Relaxed structures from a DFT study of an O vacancy near the interface of SiO2 on Si0.5Ge0.5(001) strained to Si

They can include metastable forms and reference structures, such as a clean host or a free molecule. Learned potentials proposed many of the starting structures, and made any amorphous part.

A periodic cell (Ge44H6O68Si89, charge +2), relaxed in r2SCAN:
207
Lattice="10.8886 0 0 0 10.8886 0 0.5626 0.159 30.5215" pbc="T T T"
O 8.367 2.652 0.208
Si 1.84 7.221 0.506
Si 4.402 4.166 0.602
Si 3.78 9.148 0.55
Si 1.313 1.188 0.664
Si 7.276 1.521 0.734
Si 7.481 7.333 0.736
Si 9.133 9.091 0.71
Si 9.44 3.777 0.789
Si 2.827 5.458 1.841
Ge 0.168 8.227 1.912
Ge 5.573 8.204 1.898
Ge 5.708 2.786 2.023
Si 8.295 5.476 1.976
Si 2.799 10.808 1.964
Ge 0.122 2.627 2.121
Si 8.298 10.816 2.107
Ge 4.208 1.353 3.301
Si 1.538 4.099 3.325
Ge 4.216 6.763 3.316
Si 7.007 4.142 3.444
Ge 9.727 6.778 3.37
Si 1.476 9.538 3.416
Si 6.858 9.547 3.424
Ge 9.642 1.273 3.523
Si 2.881 2.757 4.744
Si 8.321 2.757 4.843
Ge 0.177 5.388 4.821
Ge 5.563 5.424 4.834
Si 2.872 8.17 4.753
Si 8.302 8.181 4.752
Ge 5.527 10.889 4.845
Ge 0.144 10.804 4.923
Ge 1.55 1.381 6.196
Ge 6.957 1.379 6.218
Si 4.188 4.069 6.201
Si 9.67 4.068 6.227
Ge 1.56 6.799 6.196
Ge 6.983 6.818 6.199
Si 4.159 9.513 6.201
Si 9.598 9.479 6.238
Ge 5.579 2.764 7.648
Si 2.87 5.41 7.642
Si 8.31 5.407 7.619
Ge 0.142 8.161 7.633
Ge 5.577 8.206 7.629
Si 2.844 10.856 7.63
Si 8.285 10.858 7.643
Ge 0.158 2.738 7.659
Ge 4.181 1.36 9.01
Si 1.545 4.073 9.042
Si 6.982 4.091 9.038
Ge 4.205 6.803 9.044
Ge 9.648 6.768 9.027
Si 1.506 9.524 9.027
Si 6.944 9.542 9.043
Ge 9.632 1.347 9.05
Si 8.295 8.166 10.411
Si 2.885 2.743 10.465
Si 8.3 2.752 10.48
Ge 5.608 5.417 10.48
Ge 11.038 5.384 10.465
Si 2.85 8.204 10.46
Ge 11.025 10.842 10.483
Ge 5.552 10.89 10.46
Si 9.597 9.482 11.818
Ge 1.558 1.352 11.857
Ge 6.909 1.405 11.879
Si 4.224 4.073 11.869
Si 9.661 4.067 11.88
Ge 1.542 6.776 11.852
Ge 7.003 6.812 11.876
Si 4.166 9.571 11.855
Ge 10.957 8.116 13.23
Ge 5.581 8.245 13.226
Si 8.219 10.805 13.189
Ge 11.066 2.724 13.287
Si 2.916 5.413 13.279
Si 8.344 5.415 13.31
Si 2.865 10.888 13.345
Ge 5.56 2.795 13.397
Ge 9.595 1.251 14.516
Ge 4.266 6.851 14.647
Si 1.46 9.443 14.568
Si 1.592 4.074 14.665
Si 6.916 9.544 14.687
Ge 4.17 1.395 14.838
Si 7.018 4.152 14.761
Ge 9.643 6.78 14.778
Si 10.935 10.725 15.88
Si 8.376 2.661 15.993
Si 2.802 8.171 15.993
Ge 11.134 5.385 16.117
Si 8.268 8.24 16.107
Si 3.024 2.998 16.25
Ge 5.822 5.72 16.15
Ge 5.617 10.888 16.205
O 1.077 0.914 16.554
Si 10.081 3.613 17.271
Si 4.241 4.603 17.39
Si 1.834 6.584 17.425
Si 3.979 9.601 17.385
Si 9.447 9.756 17.401
Si 7.316 1.169 17.454
Si 0.802 1.996 17.737
O 2.298 2.65 17.727
Ge 6.958 7.185 17.804
O 3.074 5.637 17.925
O 8.413 10.929 17.926
H 3.058 10.56 18.057
H 9.656 4.011 18.623
O 6.816 2.012 18.75
O 5.03 3.971 18.657
O 1.119 7.215 18.736
O 10.008 8.961 18.714
Si 5.351 8.562 18.924
O 11.203 1.17 19.033
Si 6.339 3.41 19.42
O 7.565 4.482 19.421
O 9.611 6.418 19.485
Si 10.651 7.675 19.483
Si 8.034 6.026 19.687
O 5.944 9.869 19.735
O 4.788 7.526 20.064
Si 10.945 1.239 20.635
O 5.878 3.128 20.92
O 9.36 1.193 21.015
O 11.062 8.149 20.966
O 0.71 2.624 21.108
Si 5.66 10.428 21.244
O 4.673 0.812 21.297
O 7.754 6.328 21.262
O 0.734 10.788 21.257
O 3.284 2.997 21.517
Si 4.584 7.683 21.677
Si 4.733 2.362 21.766
O 7.069 10.9 21.845
O 1.603 4.991 21.875
Si 10.967 9.458 21.92
Si 1.795 3.371 22.04
O 3.055 7.29 22.008
Si 8.618 0.271 22.14
O 4.953 9.217 22.063
O 9.388 9.736 22.175
O 5.544 6.694 22.51
Si 7.037 6.119 22.713
Si 2.335 6.086 22.816
O 7.006 4.561 23.17
O 5.22 2.539 23.301
O 0.83 9.182 23.311
O 1.496 2.842 23.534
O 8.735 0.991 23.573
O 3.48 5.252 23.603
O 1.339 6.692 23.928
O 7.753 6.973 23.886
Si 6.214 3.514 24.135
H 1.945 3.236 24.289
Si 0.7 8.07 24.474
O 10.05 7.794 24.799
Si 8.096 1.224 25.03
O 7.205 2.574 24.998
Si 3.917 5.135 25.142
O 5.343 4.389 25.185
Si 8.621 7.231 25.226
O 7.209 10.809 25.462
O 2.743 4.224 25.801
O 4.021 6.589 25.828
O 1.427 8.592 25.804
O 9.331 1.461 26.05
O 8.785 5.822 26.03
O 7.965 8.354 26.203
O 5.444 8.824 26.204
Si 6.89 9.544 26.431
H 2.857 10.6 26.399
O 0.795 2.678 26.673
Si 4.56 7.657 26.915
Si 2.182 9.426 26.958
Si 2.067 3.57 27.108
Si 10.188 2.247 27.157
O 9.428 3.637 27.535
Si 9.043 5.217 27.506
O 3.29 8.403 27.612
O 3.173 2.63 27.814
O 5.396 4.114 27.938
O 5.434 6.814 28.006
O 6.9 10.134 27.953
O 1.681 4.766 28.118
O 1.116 9.931 28.08
O 10.26 6.077 28.196
O 5.37 1.418 28.325
O 10.379 1.189 28.388
O 7.675 5.393 28.353
Si 4.603 2.822 28.526
Si 6.085 5.445 28.581
Si 6.106 0.153 29.023
Si 0.663 5.589 29.053
Si 11.017 10.746 29.061
O 1.527 6.787 29.741
O 9.886 9.729 29.658
H 7.768 7.269 29.824
O 5.005 10.098 29.778
O 7.179 0.804 30.054
H 2.456 2.191 30.145
O 4.393 3.174 30.105
O 10.955 4.567 30.159
O 5.802 5.393 30.194
O 0.91 0.275 30.42

A periodic cell (Ge44H6O68Si89), relaxed in r2SCAN:
207
Lattice="10.8886 0 0 0 10.8886 0 0.5626 0.159 30.5215" pbc="T T T"
O 8.373 2.654 0.209
Si 1.848 7.224 0.538
Si 4.409 4.168 0.635
Si 3.785 9.149 0.58
Si 1.326 1.203 0.697
Si 9.144 9.095 0.74
Si 7.279 1.528 0.76
Si 9.439 3.778 0.814
Si 7.491 7.346 0.758
Si 2.83 5.456 1.854
Ge 0.177 8.231 1.934
Ge 5.58 8.209 1.92
Ge 5.72 2.794 2.043
Si 8.302 5.482 1.989
Si 2.803 10.813 1.983
Ge 0.116 2.631 2.143
Si 8.295 10.822 2.116
Ge 4.211 1.358 3.326
Ge 4.218 6.763 3.338
Si 1.541 4.104 3.353
Ge 9.73 6.783 3.395
Si 1.481 9.546 3.446
Ge 9.637 1.271 3.549
Si 7.017 4.153 3.473
Si 6.862 9.554 3.452
Si 2.887 2.764 4.749
Si 8.328 2.762 4.848
Ge 0.177 5.392 4.835
Ge 5.565 5.424 4.847
Si 2.876 8.175 4.755
Si 8.305 8.188 4.756
Ge 0.145 10.815 4.936
Ge 5.53 10.895 4.858
Ge 1.558 1.393 6.213
Ge 6.965 1.391 6.236
Si 4.188 4.069 6.226
Si 9.67 4.068 6.249
Ge 1.566 6.809 6.212
Ge 6.988 6.829 6.214
Si 4.159 9.513 6.219
Si 9.602 9.479 6.256
Ge 5.586 2.769 7.649
Si 2.869 5.414 7.636
Si 8.309 5.411 7.614
Ge 0.144 8.168 7.631
Ge 5.584 8.214 7.627
Si 2.844 10.861 7.622
Si 8.288 10.862 7.636
Ge 0.165 2.745 7.659
Ge 4.185 1.359 9.015
Si 6.986 4.097 9.05
Ge 4.209 6.805 9.049
Ge 9.652 6.768 9.031
Si 1.509 9.532 9.035
Ge 9.636 1.347 9.056
Si 1.549 4.082 9.054
Si 6.951 9.55 9.052
Si 2.891 2.747 10.446
Si 2.857 8.211 10.439
Si 8.303 8.172 10.394
Ge 5.555 10.893 10.448
Si 8.308 2.756 10.463
Ge 5.607 5.42 10.468
Ge 11.037 5.386 10.454
Ge 11.026 10.845 10.472
Ge 1.544 6.786 11.842
Si 9.599 9.485 11.816
Ge 1.563 1.36 11.852
Ge 6.917 1.408 11.873
Si 4.225 4.075 11.866
Si 9.664 4.069 11.88
Ge 7.008 6.819 11.867
Si 4.17 9.572 11.853
Ge 10.964 8.122 13.208
Ge 5.587 8.25 13.2
Si 8.221 10.809 13.173
Ge 11.071 2.732 13.264
Si 2.914 5.419 13.253
Si 8.343 5.419 13.285
Si 2.867 10.891 13.321
Ge 5.564 2.799 13.374
Ge 9.605 1.251 14.503
Ge 4.271 6.855 14.626
Si 1.461 9.448 14.558
Si 1.595 4.082 14.652
Si 7.021 4.154 14.744
Si 6.915 9.545 14.674
Ge 4.174 1.399 14.825
Ge 9.645 6.785 14.758
Si 10.937 10.725 15.863
Si 8.375 2.663 15.966
Si 2.807 8.172 15.97
Ge 11.132 5.392 16.091
Ge 5.82 5.716 16.125
Si 8.27 8.241 16.081
Si 3.024 3 16.221
Ge 5.617 10.89 16.185
O 1.082 0.893 16.572
Si 10.08 3.615 17.243
Si 7.319 1.172 17.426
Si 4.237 4.604 17.361
Si 1.834 6.584 17.396
Si 3.98 9.601 17.37
Si 9.442 9.758 17.372
Si 0.803 2.008 17.716
O 2.298 2.659 17.712
Ge 6.953 7.188 17.78
O 3.072 5.638 17.913
O 8.415 10.933 17.918
H 3.063 10.553 18.058
O 5.023 3.976 18.643
H 9.653 4.007 18.598
O 6.82 2.015 18.735
O 1.12 7.213 18.718
O 10.003 8.966 18.7
Si 5.351 8.559 18.901
O 11.213 1.208 19.041
Si 6.335 3.413 19.393
O 7.559 4.487 19.426
O 9.609 6.421 19.482
Si 10.65 7.677 19.452
Si 8.025 6.038 19.664
O 5.949 9.859 19.735
O 4.79 7.529 20.061
Si 10.94 1.248 20.63
O 5.871 3.126 20.899
O 11.065 8.149 20.944
O 9.354 1.195 21.015
O 0.694 2.622 21.154
Si 5.66 10.423 21.233
O 0.726 10.791 21.25
O 4.671 0.807 21.295
O 7.757 6.336 21.253
O 3.278 2.989 21.52
Si 4.735 2.361 21.75
Si 4.59 7.684 21.667
O 1.607 4.989 21.89
Si 10.961 9.453 21.896
O 7.063 10.902 21.85
O 3.062 7.289 22.012
Si 8.616 0.266 22.133
Si 1.797 3.369 22.059
O 4.953 9.217 22.065
O 9.382 9.728 22.158
O 5.549 6.698 22.51
Si 7.045 6.124 22.7
Si 2.341 6.089 22.821
O 7.01 4.564 23.16
O 5.225 2.543 23.285
O 0.824 9.181 23.292
O 8.743 0.972 23.574
O 1.52 2.851 23.561
O 3.482 5.255 23.613
O 1.341 6.699 23.93
O 7.758 6.97 23.886
Si 6.22 3.515 24.121
H 1.967 3.258 24.311
Si 0.699 8.081 24.465
O 10.05 7.804 24.794
Si 8.107 1.223 25.029
O 7.213 2.573 24.977
O 5.35 4.385 25.178
Si 3.927 5.136 25.151
Si 8.623 7.236 25.228
O 7.216 10.815 25.473
O 2.752 4.23 25.816
O 4.038 6.593 25.826
O 1.432 8.614 25.786
O 9.344 1.476 26.039
O 8.797 5.832 26.034
O 7.966 8.363 26.2
O 5.448 8.83 26.215
Si 6.893 9.553 26.449
H 2.865 10.604 26.412
O 0.801 2.691 26.682
Si 4.564 7.659 26.925
Si 2.177 9.432 26.963
Si 2.073 3.581 27.13
Si 10.194 2.253 27.164
O 9.427 3.643 27.527
Si 9.048 5.226 27.517
O 3.283 8.398 27.603
O 3.179 2.64 27.828
O 5.399 4.117 27.939
O 5.434 6.813 28.01
O 6.902 10.143 27.964
O 1.681 4.784 28.124
O 1.101 9.932 28.067
O 10.267 6.081 28.199
O 5.368 1.415 28.322
O 7.673 5.4 28.346
O 10.378 1.187 28.38
Si 4.612 2.824 28.545
Si 6.084 5.444 28.6
Si 6.105 0.159 29.048
Si 0.663 5.596 29.08
Si 11.023 10.752 29.076
O 9.899 9.742 29.678
O 1.524 6.793 29.759
H 7.773 7.289 29.844
O 5.006 10.098 29.788
O 7.178 0.826 30.058
O 4.417 3.175 30.116
H 2.472 2.227 30.195
O 10.946 4.558 30.157
O 5.803 5.393 30.203
O 0.948 0.299 30.399

A periodic cell (Ge44H6O68Si89, charge +1, net moment 1 μB), relaxed in r2SCAN:
207
Lattice="10.8886 0 0 0 10.8886 0 0.5626 0.159 30.5215" pbc="T T T"
O 8.371 2.655 0.208
Si 1.845 7.225 0.523
Si 4.406 4.169 0.618
Si 3.784 9.149 0.565
Si 1.32 1.197 0.681
Si 7.279 1.527 0.748
Si 7.486 7.342 0.748
Si 9.139 9.095 0.725
Si 9.44 3.779 0.802
Si 2.83 5.46 1.848
Ge 0.173 8.231 1.922
Ge 5.577 8.209 1.909
Ge 5.715 2.792 2.032
Si 8.3 5.481 1.983
Si 2.803 10.813 1.973
Ge 0.12 2.631 2.132
Si 8.298 10.821 2.111
Ge 4.211 1.359 3.313
Si 1.541 4.104 3.339
Ge 4.219 6.765 3.328
Ge 9.73 6.783 3.382
Si 1.48 9.544 3.43
Si 6.861 9.553 3.438
Ge 9.641 1.274 3.537
Si 7.013 4.149 3.458
Si 2.886 2.763 4.746
Si 8.326 2.762 4.846
Ge 0.179 5.393 4.828
Ge 5.567 5.426 4.841
Si 2.875 8.175 4.754
Si 8.306 8.187 4.754
Ge 0.147 10.812 4.93
Ge 5.53 10.895 4.851
Ge 1.556 1.389 6.204
Ge 6.963 1.387 6.227
Si 4.19 4.072 6.213
Si 9.672 4.07 6.238
Ge 1.565 6.807 6.204
Ge 6.988 6.826 6.206
Si 4.161 9.516 6.209
Si 9.602 9.481 6.247
Ge 5.585 2.769 7.649
Si 2.872 5.415 7.639
Si 8.312 5.412 7.617
Ge 0.145 8.167 7.633
Ge 5.583 8.213 7.628
Si 2.847 10.861 7.627
Si 8.289 10.862 7.64
Ge 0.164 2.744 7.66
Ge 4.185 1.362 9.013
Si 1.55 4.08 9.049
Si 6.987 4.097 9.044
Ge 4.209 6.807 9.047
Ge 9.653 6.77 9.029
Si 1.51 9.531 9.031
Si 6.95 9.548 9.048
Ge 9.637 1.349 9.053
Si 8.301 8.171 10.403
Si 2.89 2.748 10.456
Si 8.306 2.757 10.473
Ge 5.61 5.421 10.475
Ge 11.04 5.388 10.46
Si 2.856 8.21 10.451
Ge 11.029 10.846 10.478
Ge 5.556 10.895 10.455
Ge 1.546 6.784 11.848
Si 9.601 9.485 11.818
Ge 1.563 1.359 11.855
Ge 6.916 1.409 11.876
Si 4.227 4.077 11.868
Si 9.665 4.07 11.881
Ge 7.009 6.818 11.872
Si 4.17 9.574 11.854
Ge 10.963 8.121 13.22
Ge 5.586 8.249 13.213
Si 8.223 10.809 13.181
Ge 11.071 2.73 13.275
Si 2.917 5.419 13.267
Si 8.346 5.42 13.298
Si 2.869 10.893 13.333
Ge 5.564 2.8 13.386
Ge 9.602 1.253 14.509
Ge 4.272 6.855 14.638
Si 1.464 9.448 14.564
Si 1.596 4.08 14.659
Si 6.918 9.546 14.681
Ge 4.174 1.399 14.833
Si 7.022 4.156 14.753
Ge 9.646 6.784 14.769
Si 10.937 10.727 15.871
Si 8.378 2.664 15.979
Si 2.807 8.174 15.982
Ge 11.135 5.39 16.104
Ge 5.823 5.72 16.138
Si 8.271 8.242 16.094
Si 3.026 3.001 16.235
Ge 5.619 10.891 16.194
O 1.081 0.905 16.562
Si 10.082 3.616 17.257
Si 7.32 1.172 17.439
Si 4.241 4.605 17.376
Si 1.836 6.586 17.411
Si 3.981 9.605 17.377
Si 9.447 9.758 17.386
Si 0.804 2.004 17.726
O 2.299 2.656 17.719
Ge 6.957 7.189 17.793
O 3.075 5.639 17.919
O 8.416 10.933 17.922
H 3.061 10.562 18.053
H 9.655 4.013 18.61
O 6.821 2.016 18.741
O 5.028 3.975 18.65
O 1.121 7.215 18.727
O 10.007 8.965 18.706
Si 5.351 8.563 18.912
O 11.208 1.191 19.036
Si 6.339 3.413 19.406
O 7.563 4.486 19.424
O 9.612 6.422 19.484
Si 10.653 7.677 19.467
Si 8.031 6.034 19.676
O 5.947 9.866 19.735
O 4.789 7.53 20.061
Si 10.944 1.245 20.632
O 5.877 3.127 20.909
O 9.359 1.196 21.016
O 11.066 8.152 20.954
O 0.704 2.625 21.13
Si 5.662 10.427 21.238
O 4.673 0.81 21.297
O 7.758 6.334 21.258
O 0.732 10.792 21.253
O 3.283 2.995 21.516
Si 4.588 7.685 21.671
Si 4.735 2.363 21.757
O 7.068 10.903 21.847
O 1.606 4.992 21.882
Si 10.967 9.458 21.907
Si 1.798 3.372 22.048
O 3.059 7.292 22.01
Si 8.619 0.27 22.137
O 4.956 9.218 22.064
O 9.388 9.734 22.167
O 5.546 6.696 22.508
Si 7.041 6.122 22.706
Si 2.338 6.09 22.818
O 7.009 4.563 23.164
O 5.222 2.543 23.293
O 0.831 9.184 23.301
O 1.512 2.847 23.547
O 8.741 0.982 23.575
O 3.482 5.256 23.608
O 1.34 6.697 23.929
O 7.752 6.972 23.888
Si 6.217 3.516 24.127
H 1.959 3.251 24.298
Si 0.699 8.077 24.468
O 10.048 7.803 24.79
Si 8.102 1.225 25.03
O 7.209 2.575 24.986
Si 3.923 5.137 25.146
O 5.347 4.389 25.181
Si 8.622 7.236 25.226
O 7.213 10.814 25.467
O 2.748 4.229 25.808
O 4.031 6.593 25.827
O 1.426 8.603 25.796
O 9.337 1.471 26.046
O 8.796 5.83 26.032
O 7.967 8.361 26.201
O 5.448 8.828 26.212
Si 6.892 9.551 26.441
H 2.859 10.603 26.403
O 0.798 2.687 26.677
Si 4.562 7.66 26.921
Si 2.178 9.431 26.96
Si 2.07 3.578 27.119
Si 10.192 2.253 27.161
O 9.429 3.643 27.532
Si 9.047 5.225 27.511
O 3.286 8.402 27.607
O 3.176 2.637 27.821
O 5.398 4.117 27.939
O 5.432 6.815 28.011
O 6.902 10.142 27.959
O 1.68 4.777 28.12
O 1.109 9.934 28.074
O 10.264 6.082 28.2
O 5.369 1.418 28.325
O 7.674 5.4 28.346
O 10.38 1.191 28.385
Si 4.607 2.825 28.536
Si 6.085 5.446 28.59
Si 6.106 0.158 29.036
Si 0.664 5.595 29.067
Si 11.02 10.751 29.07
O 9.892 9.738 29.668
O 1.528 6.791 29.75
H 7.77 7.28 29.835
O 5.007 10.098 29.783
O 7.179 0.816 30.057
O 4.403 3.177 30.111
H 2.461 2.211 30.169
O 10.952 4.565 30.16
O 5.805 5.394 30.199
O 0.928 0.288 30.411

A periodic cell (Ge44H6O68Si89), relaxed in HSE06:
207
Lattice="10.8886 0 0 0 10.8886 0 0.5626 0.159 30.5215" pbc="T T T"
O 8.37 2.647 0.227
Si 4.412 4.173 0.64
Si 1.857 7.214 0.554
Si 3.785 9.129 0.597
Si 1.333 1.175 0.705
Si 7.278 1.52 0.768
Si 9.438 3.766 0.83
Si 7.504 7.335 0.78
Si 9.152 9.091 0.75
Si 2.839 5.454 1.868
Ge 0.181 8.221 1.943
Ge 5.585 8.194 1.929
Ge 5.714 2.783 2.047
Si 8.304 5.468 2.007
Si 2.796 10.784 2
Ge 0.124 2.614 2.145
Si 8.293 10.813 2.121
Ge 4.205 1.345 3.329
Si 1.546 4.093 3.355
Ge 4.221 6.757 3.353
Ge 9.732 6.773 3.403
Si 7.013 4.141 3.481
Si 1.479 9.528 3.464
Si 6.864 9.544 3.455
Ge 9.637 1.261 3.554
Si 2.886 2.753 4.752
Ge 0.18 5.378 4.837
Si 2.876 8.162 4.767
Si 8.305 8.18 4.757
Si 8.326 2.752 4.85
Ge 5.564 5.412 4.855
Ge 0.14 10.803 4.943
Ge 5.528 10.884 4.859
Ge 1.556 1.383 6.216
Ge 6.964 1.378 6.237
Si 4.183 4.057 6.229
Si 9.667 4.058 6.249
Ge 1.566 6.794 6.219
Ge 6.988 6.819 6.216
Si 4.157 9.505 6.223
Si 9.595 9.468 6.26
Ge 5.584 2.757 7.648
Si 2.868 5.4 7.64
Si 8.308 5.399 7.612
Ge 0.141 8.156 7.63
Ge 5.582 8.204 7.628
Si 2.842 10.85 7.623
Si 8.283 10.849 7.637
Ge 0.16 2.735 7.659
Ge 4.181 1.349 9.014
Si 6.985 4.087 9.046
Ge 4.204 6.796 9.049
Ge 9.648 6.757 9.03
Si 1.506 9.521 9.032
Ge 9.631 1.338 9.055
Si 1.545 4.07 9.055
Si 6.947 9.539 9.052
Si 2.886 2.737 10.442
Si 2.85 8.202 10.436
Si 8.298 8.162 10.389
Ge 5.552 10.883 10.447
Si 8.301 2.747 10.46
Ge 5.605 5.409 10.462
Ge 11.034 5.377 10.452
Ge 11.022 10.834 10.466
Ge 1.559 1.348 11.846
Ge 1.54 6.777 11.841
Si 9.593 9.475 11.809
Si 4.16 9.565 11.846
Ge 6.912 1.399 11.873
Si 4.22 4.065 11.858
Si 9.656 4.06 11.873
Ge 7.003 6.809 11.862
Si 2.913 5.408 13.244
Ge 10.957 8.117 13.205
Ge 5.577 8.24 13.189
Si 8.218 10.795 13.166
Ge 11.065 2.723 13.25
Si 8.337 5.409 13.276
Si 2.861 10.88 13.316
Ge 5.553 2.789 13.369
Ge 9.604 1.242 14.491
Si 1.59 4.071 14.635
Ge 4.265 6.846 14.62
Si 1.458 9.442 14.556
Si 7.013 4.147 14.732
Ge 9.633 6.777 14.749
Si 6.906 9.534 14.661
Ge 4.163 1.387 14.82
Si 8.367 2.653 15.943
Si 10.929 10.716 15.856
Si 2.802 8.163 15.965
Ge 11.128 5.383 16.066
Ge 5.815 5.71 16.116
Si 8.248 8.227 16.07
Si 3.007 2.991 16.209
Ge 5.612 10.878 16.173
O 1.063 0.868 16.596
Si 10.069 3.61 17.214
Si 4.226 4.594 17.345
Si 9.425 9.744 17.348
Si 7.314 1.166 17.407
Si 1.826 6.571 17.382
Si 3.98 9.59 17.364
Si 0.787 2.006 17.712
O 2.279 2.656 17.694
Ge 6.942 7.177 17.78
O 3.064 5.628 17.895
O 8.409 10.927 17.892
H 3.063 10.545 18.044
O 5.021 3.967 18.62
H 9.63 4.02 18.559
O 6.817 2.017 18.707
O 1.102 7.196 18.697
O 9.991 8.945 18.664
Si 5.343 8.554 18.905
O 11.193 1.246 19.054
Si 6.326 3.405 19.376
O 7.548 4.478 19.423
Si 10.639 7.67 19.432
O 9.599 6.417 19.483
Si 8.02 6.025 19.666
O 5.935 9.854 19.737
O 4.785 7.53 20.067
Si 10.928 1.264 20.641
O 5.852 3.11 20.875
O 11.061 8.165 20.911
O 9.346 1.208 21.035
O 0.683 2.629 21.179
Si 5.653 10.418 21.232
O 0.713 10.801 21.239
O 4.661 0.798 21.294
O 7.757 6.316 21.255
O 3.268 2.979 21.525
Si 4.725 2.352 21.74
Si 4.594 7.684 21.672
O 7.056 10.9 21.841
O 1.609 4.985 21.909
Si 10.951 9.458 21.872
O 3.071 7.28 22.018
Si 8.607 0.261 22.133
Si 1.795 3.367 22.074
O 4.95 9.217 22.068
O 9.373 9.726 22.131
O 5.563 6.711 22.514
Si 7.051 6.12 22.704
Si 2.342 6.091 22.831
O 6.994 4.565 23.168
O 5.225 2.536 23.268
O 0.806 9.18 23.268
O 8.732 0.938 23.585
O 1.527 2.846 23.575
O 3.478 5.261 23.629
O 1.339 6.713 23.926
O 7.78 6.955 23.886
Si 6.208 3.504 24.116
H 1.959 3.262 24.325
Si 0.697 8.095 24.453
O 10.056 7.815 24.807
Si 8.098 1.216 25.034
O 7.206 2.561 24.96
O 5.33 4.351 25.179
Si 3.921 5.124 25.162
Si 8.631 7.241 25.232
O 7.205 10.819 25.496
O 2.737 4.233 25.826
O 4.054 6.575 25.838
O 1.443 8.648 25.756
O 9.336 1.485 26.035
O 8.812 5.846 26.049
O 7.961 8.369 26.19
O 5.447 8.818 26.23
H 2.878 10.614 26.435
Si 6.885 9.551 26.461
O 0.799 2.683 26.696
Si 4.561 7.648 26.934
Si 2.178 9.436 26.956
Si 2.067 3.577 27.14
Si 10.188 2.25 27.164
O 9.428 3.643 27.526
Si 9.054 5.226 27.525
O 3.271 8.387 27.59
O 3.182 2.646 27.832
O 5.413 4.106 27.953
O 5.424 6.803 28.024
O 6.883 10.138 27.976
O 1.67 4.769 28.14
O 1.09 9.923 28.054
O 10.269 6.072 28.22
O 7.673 5.403 28.343
O 10.367 1.171 28.369
O 5.354 1.41 28.355
Si 4.61 2.826 28.558
Si 6.088 5.439 28.607
Si 6.096 0.152 29.067
Si 0.664 5.586 29.1
Si 11.02 10.743 29.069
O 9.907 9.734 29.689
O 1.539 6.772 29.778
O 5.006 10.09 29.814
H 7.794 7.267 29.867
O 7.175 0.818 30.069
O 4.4 3.196 30.12
H 2.524 2.191 30.227
O 10.941 4.559 30.18
O 5.814 5.388 30.209
O 0.956 0.298 30.378
